Relaxed point defects in Y7Te6Ni4Sb3 (P31m)

Each is one defect in a periodic cell, named by the atoms that it adds and removes. Nearby atoms may have rearranged, and its site needn't be the most stable one. Unless it was free, the lattice is the bulk crystal's, which may come from another functional.

Y in place of one Te atom (Ni12Sb9Te17Y22, charge +3), relaxed in r2SCAN+rVV10:
60
Lattice="7.6598 0 -10.7618 -3.8299 6.6336 -10.7618 3.8299 6.6336 10.7618" pbc="T T T"
Sb 3.805 6.675 -16.101
Y -1.156 6.681 -14.298
Y 6.293 10.95 -14.267
Y 6.306 2.355 -14.24
Ni 3.774 6.66 -13.516
Te 5.006 4.544 -12.488
Te 1.345 6.652 -12.451
Te 5.012 8.78 -12.505
Y 7.574 0.068 -10.651
Y 3.886 6.7 -10.625
Te 6.409 2.264 -8.97
Te 2.479 4.447 -8.982
Te 6.405 6.657 -8.984
Te 2.486 8.845 -8.983
Te 6.431 11.08 -8.985
Y 5.091 8.883 -7.352
Y -2.535 4.538 -7.279
Y 5.107 4.455 -7.31
Y 1.174 6.681 -7.284
Y -2.508 8.785 -7.326
Ni 6.403 2.222 -6.208
Ni 2.541 4.475 -6.188
Ni 6.358 6.652 -6.216
Ni 2.54 8.836 -6.21
Ni 6.403 11.111 -6.21
Ni -1.315 6.657 -6.105
Sb 3.842 2.237 -5.469
Sb 7.666 4.424 -5.478
Sb 7.659 8.882 -5.487
Sb 3.826 11.079 -5.472
Sb -0.007 4.445 -5.424
Sb 3.822 6.671 -5.38
Sb -0.016 8.879 -5.434
Y 6.308 2.371 -3.513
Y 2.491 4.325 -3.482
Y 6.537 6.643 -3.539
Y 2.47 8.971 -3.54
Y 6.331 10.962 -3.544
Y -1.149 6.652 -3.41
Ni 3.851 6.679 -2.79
Te 5.068 4.568 -1.76
Te 1.229 2.105 -1.724
Te 9.058 6.643 -1.75
Te 1.421 6.664 -1.738
Te 5.034 8.787 -1.734
Te 1.249 11.19 -1.694
Y 3.842 11.027 -0.03
Y 3.824 6.55 0.133
Te 2.517 4.397 1.792
Te 6.373 6.679 1.775
Te 2.539 8.917 1.762
Y 5.103 4.443 3.429
Y 1.271 6.646 3.444
Y 8.931 6.655 3.408
Y 5.099 8.84 3.508
Ni 2.543 4.448 4.564
Ni 6.348 6.658 4.567
Ni 2.556 8.86 4.58
Sb 3.816 6.633 5.407
Ni 3.836 6.632 7.985

Y in place of one Te atom (Ni12Sb9Te17Y22, charge -1), loosely relaxed in r2SCAN+rVV10:
60
Lattice="7.6598 0 -10.7618 -3.8299 6.6336 -10.7618 3.8299 6.6336 10.7618" pbc="T T T"
Y 3.809 6.658 -21.421
Sb 3.868 6.641 -16.165
Y 6.33 2.356 -14.299
Y -1.136 6.653 -14.27
Y 6.316 10.945 -14.214
Ni 3.84 6.637 -13.581
Te 1.406 6.631 -12.551
Te 5.096 4.559 -12.523
Te 5.085 8.722 -12.53
Y 3.806 6.648 -10.683
Te 6.441 6.619 -9.078
Te 6.376 2.24 -8.978
Te 2.573 4.412 -9.002
Te -1.275 6.659 -9.027
Te 2.552 8.889 -9
Te 6.379 11.048 -9.022
Y 1.282 6.644 -7.371
Y 5.119 4.448 -7.304
Y 5.123 8.836 -7.337
Ni -1.296 6.652 -6.272
Ni 6.416 2.214 -6.212
Ni 2.564 4.451 -6.237
Ni 2.563 8.84 -6.219
Ni 6.41 11.061 -6.225
Ni 6.366 6.638 -6.136
Sb 3.823 2.228 -5.467
Sb -0.007 4.413 -5.55
Sb 0.016 8.848 -5.473
Sb 7.679 8.839 -5.48
Sb 3.808 11.044 -5.469
Sb 7.677 4.428 -5.439
Sb 3.789 6.653 -5.355
Y -1.136 6.6 -3.593
Y 6.331 10.95 -3.553
Y 6.304 2.322 -3.526
Y 2.428 4.366 -3.531
Y 6.475 6.642 -3.475
Y 2.459 8.935 -3.486
Ni 3.395 6.642 -2.518
Te 1.222 2.179 -1.756
Te 5.071 4.509 -1.821
Te 9.046 6.677 -1.785
Te 5.097 8.793 -1.813
Te 1.231 11.18 -1.758
Y 1.028 6.256 -0.809
Y 4.14 6.649 0.12
Te 2.52 4.493 1.52
Te 2.51 8.771 1.632
Te 6.535 6.631 1.817
Y 1.318 2.282 3.398
Y 5.045 4.449 3.413
Y 5.096 8.83 3.403
Y 1.292 11.029 3.386
Y 1.322 6.582 3.464
Y 8.983 6.631 3.491
Ni 6.371 6.632 4.57
Ni 2.565 8.808 4.554
Ni 2.57 4.434 4.657
Sb 3.85 6.637 5.396
Ni 3.831 6.661 7.973

Y in place of one Te atom (Ni12Sb9Te17Y22, charge +2, atomic moments summing to 0.6 μB), loosely relaxed in r2SCAN+rVV10:
60
Lattice="7.6598 0 -10.7618 -3.8299 6.6336 -10.7618 3.8299 6.6336 10.7618" pbc="T T T"
Sb 3.819 6.628 -16.119
Y -1.169 6.628 -14.316
Y 6.304 2.3 -14.235
Y 6.303 10.968 -14.231
Ni 3.853 6.628 -13.547
Te 1.427 6.621 -12.656
Te 5.029 4.5 -12.491
Te 5.025 8.759 -12.491
Y 3.859 6.627 -10.666
Y -0.292 6.799 -10.178
Te 6.356 2.258 -8.965
Te 2.245 4.565 -9.011
Te 6.352 6.633 -8.99
Te 2.254 8.713 -9.012
Te 6.361 11.004 -8.962
Y 5.02 4.435 -7.337
Y -2.522 4.507 -7.341
Y -2.534 8.756 -7.324
Y 5.024 8.829 -7.333
Y 1.254 6.634 -6.999
Ni 6.389 2.2 -6.217
Ni -1.304 6.632 -6.152
Ni 6.332 6.632 -6.233
Ni 6.394 11.06 -6.22
Ni 2.535 4.413 -6.121
Ni 2.536 8.852 -6.117
Sb 3.827 2.206 -5.468
Sb 7.653 4.419 -5.501
Sb 7.66 8.844 -5.505
Sb 3.831 11.056 -5.468
Sb -0.035 4.366 -5.375
Sb -0.035 8.898 -5.37
Sb 3.853 6.631 -5.316
Y 6.343 2.379 -3.537
Y 6.521 6.633 -3.52
Y 6.347 10.874 -3.54
Y 2.504 4.269 -3.435
Y -1.132 6.633 -3.431
Y 2.5 8.993 -3.43
Ni 3.842 6.63 -2.767
Te 9.015 6.637 -1.756
Te 5.076 4.533 -1.739
Te 1.416 6.628 -1.728
Te 5.072 8.728 -1.738
Te 1.36 1.989 -1.573
Te 1.333 11.268 -1.591
Y 3.838 6.628 0.124
Y 11.274 6.626 0.153
Te 2.538 4.349 1.785
Te 6.385 6.631 1.788
Te 2.528 8.886 1.785
Y 1.259 6.625 3.405
Y 8.927 6.632 3.425
Y 5.087 4.43 3.462
Y 5.087 8.839 3.451
Ni 2.541 4.442 4.571
Ni 6.338 6.632 4.553
Ni 2.543 8.821 4.567
Sb 3.804 6.635 5.413
Ni 3.837 6.64 8.013

Y in place of one Te atom (Ni12Sb9Te17Y22, charge +4, atomic moments summing to 0.4 μB), relaxed in r2SCAN+rVV10:
60
Lattice="7.6598 0 -10.7618 -3.8299 6.6336 -10.7618 3.8299 6.6336 10.7618" pbc="T T T"
Sb 3.796 6.679 -16.101
Y -1.16 6.682 -14.305
Y 6.285 10.952 -14.268
Y 6.299 2.356 -14.244
Ni 3.776 6.661 -13.515
Te 5.004 4.543 -12.488
Te 1.353 6.636 -12.472
Te 5.005 8.785 -12.505
Y 7.492 0.082 -10.693
Y 3.88 6.701 -10.623
Te 6.418 2.27 -8.964
Te 2.468 4.455 -8.98
Te 6.406 6.658 -8.992
Te 2.474 8.842 -8.983
Te 6.454 11.087 -8.986
Y 5.091 8.887 -7.366
Y 5.104 4.457 -7.319
Y -2.546 4.521 -7.243
Y 1.223 6.686 -7.242
Ni 6.401 2.226 -6.201
Ni 2.544 4.476 -6.179
Ni 6.357 6.653 -6.228
Ni 2.545 8.838 -6.204
Ni 6.408 11.11 -6.21
Ni -1.31 6.663 -6.021
Sb 3.841 2.238 -5.471
Sb 7.662 4.433 -5.479
Sb 7.653 8.871 -5.49
Sb 3.828 11.081 -5.475
Sb -0.003 4.449 -5.436
Sb 3.833 6.672 -5.375
Sb -0.01 8.886 -5.44
Y 6.529 6.63 -3.55
Y 6.299 2.379 -3.506
Y 2.5 4.321 -3.47
Y 2.483 8.971 -3.536
Y 6.334 10.951 -3.548
Y -1.135 6.655 -3.36
Ni 3.851 6.673 -2.788
Te 5.069 4.565 -1.754
Te 9.028 6.644 -1.773
Te 1.219 2.101 -1.724
Te 1.432 6.667 -1.731
Te 5.062 8.756 -1.747
Te 1.251 11.206 -1.687
Y 3.886 10.97 -0.094
Y 3.826 6.539 0.145
Te 2.516 4.385 1.792
Te 6.38 6.68 1.767
Te 2.54 8.938 1.754
Y 5.107 4.45 3.422
Y 1.272 6.649 3.429
Y 8.927 6.657 3.404
Y 1.303 2.183 3.473
Y 5.101 8.836 3.5
Ni 2.542 4.45 4.561
Ni 6.348 6.659 4.562
Ni 2.553 8.866 4.576
Sb 3.813 6.634 5.399
Ni 3.826 6.632 7.974

Ni in place of one Y atom (Ni13Sb9Te18Y20, charge +1), loosely relaxed in r2SCAN+rVV10:
60
Lattice="7.6598 0 -10.7618 -3.8299 6.6336 -10.7618 3.8299 6.6336 10.7618" pbc="T T T"
Sb 3.856 6.641 -16.133
Y -1.117 6.642 -14.26
Y 6.342 10.921 -14.271
Y 6.285 2.329 -14.222
Ni 3.821 6.654 -13.564
Te 1.41 6.64 -12.553
Te 5.033 4.575 -12.514
Te 5.031 8.751 -12.537
Y -3.75 6.635 -10.619
Y 3.796 6.719 -10.6
Te 6.405 2.24 -8.977
Te 6.381 6.633 -8.991
Te 6.393 11.067 -8.991
Te 2.404 4.547 -8.92
Te -1.132 6.639 -8.929
Te 2.463 8.703 -8.853
Ni 0.648 5.614 -7.497
Y 5.078 8.857 -7.355
Y 5.079 4.459 -7.332
Ni 6.397 2.197 -6.217
Ni 2.495 4.537 -6.24
Ni -1.233 6.621 -6.227
Ni 6.35 6.629 -6.198
Ni 2.57 8.8 -6.169
Ni 6.417 11.101 -6.203
Sb 3.808 2.242 -5.48
Sb 7.658 4.428 -5.467
Sb 0.042 8.809 -5.491
Sb 7.643 8.848 -5.477
Sb 3.832 11.066 -5.476
Sb -0.035 4.399 -5.426
Sb 3.792 6.661 -5.375
Y 6.311 2.358 -3.505
Y 2.497 4.32 -3.497
Y 6.542 6.633 -3.483
Y -1.1 6.667 -3.472
Y 2.497 8.97 -3.49
Y 6.32 10.932 -3.497
Ni 3.841 6.632 -2.78
Te 1.222 2.104 -1.777
Te 5.048 4.53 -1.761
Te 1.418 6.637 -1.763
Te 9.095 6.606 -1.751
Te 5.058 8.735 -1.761
Te 1.234 11.183 -1.775
Y 3.848 6.626 0.125
Te 2.558 4.415 1.767
Te 6.389 6.671 1.78
Te 2.514 8.82 1.76
Y 1.327 2.229 3.448
Y 5.149 4.381 3.399
Y 1.283 6.62 3.438
Y 8.948 6.646 3.417
Y 5.082 8.9 3.392
Y 1.321 11.056 3.393
Ni 2.597 4.437 4.563
Ni 6.368 6.655 4.555
Ni 2.564 8.816 4.591
Sb 3.837 6.632 5.386
Ni 3.84 6.634 7.968

Ni in place of one Y atom (Ni13Sb9Te18Y20, charge -1), loosely relaxed in r2SCAN+rVV10:
60
Lattice="7.6598 0 -10.7618 -3.8299 6.6336 -10.7618 3.8299 6.6336 10.7618" pbc="T T T"
Y 3.835 6.651 -21.407
Sb 3.803 6.647 -16.152
Ni 5.719 5.483 -14.847
Y 6.317 2.377 -14.273
Y -1.121 6.65 -14.254
Y 6.353 10.887 -14.233
Ni 3.883 6.604 -13.619
Te 5.154 4.598 -12.56
Te 1.476 6.634 -12.574
Te 5.059 8.714 -12.566
Y 3.871 6.735 -10.674
Te 6.398 2.244 -8.957
Te 2.548 4.478 -8.973
Te 6.398 6.652 -8.977
Te 2.548 8.881 -8.977
Te 6.384 11.064 -8.977
Te -1.269 6.655 -8.927
Y 5.103 4.446 -7.31
Y 1.281 6.689 -7.288
Y 5.102 8.864 -7.313
Ni 6.404 2.205 -6.19
Ni 2.575 4.479 -6.162
Ni -1.341 6.622 -6.177
Ni 6.369 6.646 -6.202
Ni 2.572 8.842 -6.172
Ni 6.389 11.104 -6.215
Sb 7.673 4.449 -5.45
Sb 7.669 8.832 -5.484
Sb 3.839 2.241 -5.434
Sb -0.022 4.472 -5.43
Sb -0.007 8.815 -5.394
Sb 3.84 11.068 -5.435
Sb 3.847 6.66 -5.346
Y 6.371 2.384 -3.468
Y 6.549 6.655 -3.491
Y 2.46 8.953 -3.467
Y 6.416 10.901 -3.513
Y 2.502 4.359 -3.436
Ni 3.875 6.658 -2.791
Te 1.22 2.116 -1.76
Te 1.406 6.649 -1.798
Te 9.089 6.651 -1.763
Te 5.085 8.766 -1.756
Te 5.089 4.561 -1.741
Te 1.262 11.2 -1.727
Y 3.789 6.665 0.083
Te 2.569 4.423 1.779
Te 6.369 6.66 1.804
Te 2.554 8.877 1.782
Y 1.299 6.637 3.431
Y 8.924 6.652 3.436
Y 1.311 2.251 3.482
Y 5.103 4.43 3.478
Y 5.108 8.878 3.467
Y 1.286 11.049 3.484
Ni 2.574 4.458 4.59
Ni 6.365 6.659 4.59
Ni 2.582 8.82 4.553
Sb 3.832 6.643 5.417
Ni 3.85 6.638 7.978

Ni in place of one Y atom (Ni13Sb9Te18Y20, charge -3), relaxed in r2SCAN+rVV10:
60
Lattice="7.6598 0 -10.7618 -3.8299 6.6336 -10.7618 3.8299 6.6336 10.7618" pbc="T T T"
Sb 3.815 6.671 -16.09
Y 6.195 2.314 -14.303
Y -1.182 6.7 -14.263
Y 6.285 10.9 -14.266
Ni 3.8 6.661 -13.555
Te 5.183 4.666 -12.626
Te 1.381 6.65 -12.552
Te 4.986 8.789 -12.549
Y 3.852 6.662 -10.75
Y 7.643 0.047 -10.698
Te -1.257 6.667 -9.217
Te 6.401 2.241 -8.978
Te 2.502 4.482 -8.981
Te 6.379 6.68 -9.005
Te 2.505 8.832 -8.964
Te 6.422 11.088 -8.968
Y 5.083 4.455 -7.352
Y -2.477 4.601 -7.265
Y 1.116 6.656 -7.27
Y -2.485 8.728 -7.28
Y 5.071 8.887 -7.34
Ni 6.388 2.215 -6.227
Ni 2.528 4.476 -6.227
Ni 6.337 6.664 -6.241
Ni 2.533 8.842 -6.195
Ni 6.384 11.111 -6.207
Ni -1.303 6.659 -5.779
Sb 3.835 2.229 -5.496
Sb 7.647 4.433 -5.503
Sb 7.631 8.89 -5.518
Sb 3.805 6.661 -5.398
Sb -0.024 8.866 -5.397
Sb 3.818 11.076 -5.441
Sb -0.018 4.484 -5.318
Y 6.326 2.356 -3.506
Y 2.587 4.306 -3.537
Y 6.5 6.669 -3.55
Y 2.416 8.936 -3.5
Y 6.376 10.974 -3.498
Ni 0.007 4.471 -2.76
Ni 3.815 6.652 -2.815
Te 1.11 2.236 -1.781
Te 1.327 6.586 -1.831
Te 9.017 6.608 -1.77
Te 5.018 8.764 -1.78
Te 1.188 11.192 -1.795
Te 5.104 4.585 -1.743
Y 3.728 6.648 0.059
Te 2.514 4.414 1.781
Te 6.331 6.669 1.797
Te 2.518 8.915 1.776
Y 8.927 6.65 3.43
Y 1.267 6.665 3.422
Y 5.08 4.427 3.453
Y 5.063 8.905 3.468
Ni 2.534 4.456 4.548
Ni 2.535 8.886 4.533
Ni 6.333 6.66 4.575
Sb 3.79 6.656 5.384
Ni 3.808 6.681 7.959

Ni in place of one Y atom (Ni13Sb9Te18Y20, charge -2, atomic moments summing to 1 μB), relaxed in r2SCAN+rVV10:
60
Lattice="7.6598 0 -10.7618 -3.8299 6.6336 -10.7618 3.8299 6.6336 10.7618" pbc="T T T"
Y 3.846 6.651 -21.41
Sb 3.812 6.662 -16.142
Ni 5.7 5.459 -14.835
Y 6.326 2.41 -14.273
Y -1.122 6.65 -14.257
Y 6.35 10.894 -14.239
Ni 3.873 6.617 -13.596
Te 5.058 8.734 -12.564
Te 5.124 4.57 -12.513
Te 1.446 6.63 -12.546
Y 3.868 6.717 -10.7
Te 6.397 2.242 -8.968
Te 2.554 4.471 -8.971
Te 6.408 6.657 -8.981
Te 2.545 8.879 -8.97
Te 6.393 11.066 -8.982
Te -1.26 6.647 -8.948
Y -2.539 4.447 -7.254
Y 5.107 4.451 -7.316
Y 1.268 6.674 -7.28
Y 5.104 8.865 -7.316
Ni 6.391 2.228 -6.196
Ni 2.583 4.479 -6.17
Ni -1.318 6.632 -6.16
Ni 6.372 6.65 -6.204
Ni 2.569 8.838 -6.174
Ni 6.382 11.088 -6.214
Sb 7.674 4.447 -5.455
Sb 7.672 8.838 -5.479
Sb 3.84 2.242 -5.442
Sb 0 4.452 -5.422
Sb 3.852 6.66 -5.35
Sb -0.007 8.821 -5.389
Sb 3.842 11.066 -5.438
Y 6.363 2.353 -3.479
Y 2.485 4.357 -3.459
Y 6.549 6.655 -3.499
Y 2.458 8.953 -3.476
Y 6.419 10.937 -3.515
Ni 3.875 6.656 -2.796
Te 1.41 6.647 -1.795
Te 9.091 6.656 -1.766
Te 5.084 8.766 -1.76
Te 1.234 2.119 -1.748
Te 5.085 4.556 -1.749
Te 1.258 11.196 -1.732
Y 3.795 6.666 0.081
Te 2.567 4.418 1.781
Te 6.378 6.653 1.802
Te 2.55 8.886 1.783
Y 1.299 6.639 3.432
Y 8.936 6.649 3.443
Y 1.307 2.224 3.484
Y 5.103 4.428 3.481
Y 5.106 8.88 3.465
Ni 2.57 4.454 4.586
Ni 6.365 6.658 4.587
Ni 2.576 8.815 4.551
Sb 3.832 6.646 5.414
Ni 3.855 6.648 7.975

Ni in place of one Sb atom (Ni13Sb8Te18Y21, charge +1), loosely relaxed in r2SCAN+rVV10:
60
Lattice="7.6598 0 -10.7618 -3.8299 6.6336 -10.7618 3.8299 6.6336 10.7618" pbc="T T T"
Y 3.83 6.624 -21.424
Sb 3.851 6.646 -16.117
Y 6.31 2.342 -14.253
Y 6.286 10.938 -14.278
Y -1.136 6.625 -14.248
Ni 3.84 6.64 -13.567
Te 5.038 4.538 -12.521
Te 1.41 6.674 -12.538
Te 5.029 8.754 -12.547
Y 3.82 6.64 -10.662
Te 6.394 2.239 -9.01
Te 2.568 4.412 -8.983
Te 6.4 6.602 -9.005
Te -1.279 6.654 -8.983
Te 2.57 8.863 -8.968
Te 6.358 11.059 -8.973
Y 5.122 4.407 -7.323
Y 1.276 6.63 -7.347
Y 5.136 8.814 -7.318
Ni 6.441 2.257 -6.159
Ni 2.559 4.441 -6.192
Ni 6.41 6.549 -6.155
Ni -1.294 6.633 -6.192
Ni 2.578 8.818 -6.201
Ni 6.403 11.085 -6.199
Ni 7.679 4.435 -5.617
Sb 3.813 2.225 -5.458
Sb -0.002 4.428 -5.46
Sb -0.007 8.833 -5.459
Sb 7.673 8.841 -5.456
Sb 3.829 11.055 -5.468
Sb 3.818 6.603 -5.359
Y 6.331 2.364 -3.538
Y 2.473 4.293 -3.487
Y -1.125 6.635 -3.482
Y 6.544 6.597 -3.527
Y 2.497 8.971 -3.494
Y 6.313 10.945 -3.504
Ni 3.826 6.615 -2.808
Te 1.214 2.095 -1.754
Te 5.056 4.525 -1.78
Te 1.414 6.643 -1.757
Te 9.054 6.617 -1.784
Te 5.076 8.703 -1.786
Te 1.182 11.153 -1.778
Y 3.842 6.655 0.098
Te 2.531 4.424 1.754
Te 6.39 6.617 1.793
Te 2.539 8.853 1.77
Y 1.27 2.234 3.442
Y 5.075 4.421 3.445
Y 1.266 6.64 3.424
Y 8.956 6.67 3.447
Y 5.103 8.848 3.422
Y 1.274 11.065 3.43
Ni 2.436 4.453 4.619
Ni 6.358 6.63 4.565
Ni 2.568 8.835 4.564
Sb 3.805 6.65 5.402
Ni 3.821 6.642 7.953

Ni in place of one Sb atom (Ni13Sb8Te18Y21, charge -1, atomic moments summing to 1.6 μB), loosely relaxed in r2SCAN+rVV10:
60
Lattice="7.6598 0 -10.7618 -3.8299 6.6336 -10.7618 3.8299 6.6336 10.7618" pbc="T T T"
Y 3.83 6.65 -21.412
Sb 3.828 6.626 -16.134
Y 6.305 2.331 -14.273
Y -1.138 6.639 -14.259
Y 6.287 10.944 -14.317
Ni 3.851 6.641 -13.571
Te 1.422 6.679 -12.554
Te 5.046 8.756 -12.552
Te 5.046 4.535 -12.526
Y 3.833 6.627 -10.654
Te 6.375 2.227 -9.008
Te 2.603 4.414 -8.954
Te 6.396 6.634 -9.005
Te -1.303 6.69 -8.952
Te 2.556 8.854 -8.983
Te 6.373 11.061 -8.984
Y 1.271 6.629 -7.337
Y 5.117 8.833 -7.32
Y 8.876 2.292 -7.226
Y 5.204 4.422 -7.231
Y 8.884 6.561 -7.229
Ni 6.396 2.199 -6.177
Ni 2.563 4.442 -6.195
Ni -1.304 6.637 -6.189
Ni 6.362 6.624 -6.18
Ni 2.569 8.825 -6.203
Ni 6.388 11.085 -6.206
Ni 7.663 4.433 -5.573
Sb 3.814 2.204 -5.465
Sb -0.001 4.425 -5.467
Sb 0.01 8.836 -5.46
Sb 7.659 8.865 -5.461
Sb 3.83 11.058 -5.465
Sb 3.819 6.634 -5.373
Y 6.363 2.382 -3.593
Y 6.553 6.57 -3.588
Y 2.49 4.291 -3.517
Y -1.136 6.641 -3.508
Y 2.493 8.963 -3.504
Y 6.318 10.944 -3.512
Ni 3.822 6.606 -2.809
Te 1.215 2.109 -1.759
Te 5.066 4.52 -1.796
Te 1.407 6.629 -1.769
Te 9.053 6.617 -1.795
Te 5.077 8.692 -1.801
Te 1.185 11.162 -1.779
Y 3.821 6.642 0.104
Te 2.534 4.413 1.769
Te 6.383 6.625 1.783
Te 2.518 8.801 1.809
Y 5.09 4.421 3.445
Y 8.94 6.656 3.44
Y 5.102 8.849 3.434
Y 1.278 11.061 3.434
Ni 2.562 4.445 4.599
Ni 6.357 6.628 4.564
Ni 2.559 8.825 4.571
Sb 3.832 6.643 5.398
Ni 3.824 6.651 7.96

Ni in place of one Sb atom (Ni13Sb8Te18Y21, charge -3, atomic moments summing to 1.3 μB), relaxed in r2SCAN+rVV10:
60
Lattice="7.6598 0 -10.7618 -3.8299 6.6336 -10.7618 3.8299 6.6336 10.7618" pbc="T T T"
Y 3.833 6.642 -21.434
Sb 3.823 6.62 -16.129
Y 6.295 2.32 -14.292
Y -1.156 6.626 -14.258
Ni 3.861 6.638 -13.564
Te 1.43 6.685 -12.56
Te 5.06 4.527 -12.537
Te 5.098 8.728 -12.513
Y 3.857 6.616 -10.662
Te 6.379 2.212 -9.008
Te 6.4 6.653 -9
Te 2.556 8.835 -8.994
Te 6.382 11.055 -8.99
Te 2.653 4.416 -8.917
Te -1.307 6.705 -8.94
Y 1.273 6.625 -7.328
Y 5.115 8.844 -7.32
Y 8.85 2.346 -7.175
Y 5.31 4.426 -7.156
Y 8.861 6.495 -7.169
Ni 6.378 2.136 -6.158
Ni 2.583 4.44 -6.185
Ni -1.302 6.645 -6.19
Ni 6.331 6.705 -6.186
Ni 2.572 8.827 -6.206
Ni 6.382 11.082 -6.207
Sb 0.002 4.425 -5.468
Ni 7.623 4.421 -5.471
Sb 0.012 8.852 -5.461
Sb 7.652 8.862 -5.453
Sb 3.834 11.058 -5.464
Sb 3.828 2.197 -5.447
Sb 3.827 6.641 -5.372
Y 9.84 4.367 -3.69
Y 6.44 2.465 -3.596
Y 6.594 6.438 -3.615
Y 2.494 4.292 -3.522
Y -1.141 6.66 -3.523
Y 2.484 8.96 -3.51
Y 6.327 10.941 -3.516
Ni 3.816 6.606 -2.812
Te 1.209 2.101 -1.776
Te 1.4 6.633 -1.774
Te 5.082 8.681 -1.817
Te 1.097 11.146 -1.848
Te 5.005 4.503 -1.746
Te 9.044 6.683 -1.745
Y 3.812 6.647 0.098
Te 2.568 4.412 1.755
Te 6.392 6.657 1.768
Te 2.513 8.787 1.83
Y 5.129 4.425 3.421
Y 8.944 6.651 3.442
Y 5.109 8.856 3.445
Y 1.277 11.063 3.447
Ni 2.682 4.446 4.501
Ni 6.368 6.631 4.564
Ni 2.559 8.821 4.569
Sb 3.841 6.634 5.381
Ni 3.787 6.653 7.937

Ni in place of one Sb atom (Ni13Sb8Te18Y21, charge -2, atomic moments summing to 0.9 μB), loosely relaxed in r2SCAN+rVV10:
60
Lattice="7.6598 0 -10.7618 -3.8299 6.6336 -10.7618 3.8299 6.6336 10.7618" pbc="T T T"
Y 3.834 6.643 -21.422
Sb 3.827 6.617 -16.127
Y 6.301 2.324 -14.287
Y -1.157 6.617 -14.259
Ni 3.855 6.632 -13.557
Te 5.054 8.755 -12.551
Te 5.06 4.529 -12.529
Te 1.417 6.659 -12.542
Y 3.855 6.615 -10.65
Te 6.389 2.233 -8.992
Te 6.409 6.625 -8.989
Te 2.565 8.836 -8.993
Te 6.379 11.061 -8.985
Te 2.628 4.415 -8.932
Te -1.304 6.703 -8.947
Y 1.273 6.629 -7.331
Y 5.122 8.834 -7.32
Y 8.876 2.321 -7.176
Y 5.243 4.422 -7.173
Y 8.887 6.53 -7.18
Ni 2.569 4.441 -6.185
Ni -1.298 6.64 -6.186
Ni 6.354 6.654 -6.175
Ni 2.579 8.824 -6.208
Ni 6.386 11.085 -6.21
Ni 6.394 2.176 -6.146
Sb 3.818 2.192 -5.451
Sb 0.001 4.426 -5.464
Ni 7.618 4.432 -5.526
Sb 0.021 8.849 -5.467
Sb 7.658 8.871 -5.462
Sb 3.837 11.056 -5.468
Sb 3.822 6.641 -5.369
Y 9.941 4.353 -3.683
Y 6.361 2.375 -3.574
Y 6.56 6.557 -3.591
Y 2.494 4.292 -3.516
Y -1.138 6.656 -3.517
Y 2.48 8.963 -3.511
Y 6.323 10.941 -3.516
Ni 3.815 6.608 -2.803
Te 1.21 2.098 -1.77
Te 5.061 4.523 -1.782
Te 1.401 6.628 -1.769
Te 9.04 6.644 -1.773
Te 5.065 8.701 -1.804
Te 1.102 11.143 -1.833
Y 3.812 6.646 0.111
Te 2.553 4.407 1.757
Te 6.394 6.653 1.769
Te 2.518 8.799 1.821
Y 5.126 4.423 3.419
Y 8.947 6.657 3.442
Y 5.106 8.852 3.44
Y 1.281 11.066 3.438
Ni 2.669 4.451 4.503
Ni 6.37 6.629 4.562
Ni 2.564 8.828 4.571
Sb 3.849 6.637 5.38
Ni 3.789 6.65 7.939

Ni in place of one Te atom (Ni13Sb9Te17Y21, charge -2), relaxed in r2SCAN+rVV10:
60
Lattice="7.6598 0 -10.7618 -3.8299 6.6336 -10.7618 3.8299 6.6336 10.7618" pbc="T T T"
Y 3.829 6.62 -21.391
Sb 3.834 6.623 -16.101
Y 6.324 2.328 -14.268
Y -1.144 6.623 -14.256
Y 6.326 10.922 -14.265
Ni 3.822 6.626 -13.537
Te 5.047 4.525 -12.524
Te 1.39 6.626 -12.508
Te 5.056 8.719 -12.517
Y 3.822 6.622 -10.659
Te 6.356 2.202 -8.96
Te 2.533 4.418 -8.968
Te -1.264 6.622 -8.974
Te 6.391 6.624 -8.993
Te 2.531 8.824 -8.967
Te 6.356 11.037 -8.961
Y 5.09 4.413 -7.298
Y 1.265 6.624 -7.272
Y 5.086 8.836 -7.296
Ni 6.376 2.186 -6.179
Ni 2.551 4.432 -6.169
Ni -1.294 6.624 -6.152
Ni 6.36 6.625 -6.188
Ni 2.548 8.815 -6.159
Ni 6.377 11.058 -6.179
Sb 0 4.394 -5.453
Sb 7.651 4.414 -5.451
Sb -0.002 8.849 -5.451
Sb 7.65 8.834 -5.452
Sb 3.788 2.219 -5.433
Sb 3.789 11.029 -5.436
Sb 3.836 6.623 -5.348
Y 6.286 2.324 -3.492
Y 6.53 6.624 -3.476
Y 6.282 10.927 -3.495
Y 2.388 4.462 -3.392
Y -1.017 6.624 -3.426
Y 2.382 8.783 -3.381
Ni 3.872 6.62 -2.762
Ni 1.552 6.616 -2.106
Te 9.068 6.626 -1.751
Te 5.1 8.759 -1.75
Te 1.216 2.1 -1.735
Te 5.102 4.492 -1.745
Te 1.217 11.157 -1.732
Y 3.778 6.627 0.024
Te 2.506 4.415 1.739
Te 2.502 8.831 1.738
Te 6.361 6.618 1.768
Y 5.086 4.407 3.441
Y 1.269 6.624 3.439
Y 5.084 8.839 3.44
Y 1.273 2.188 3.463
Y 8.903 6.623 3.473
Y 1.273 11.059 3.461
Ni 2.546 4.438 4.57
Ni 6.331 6.623 4.572
Ni 2.546 8.809 4.567
Sb 3.824 6.624 5.4
Ni 3.828 6.626 7.972
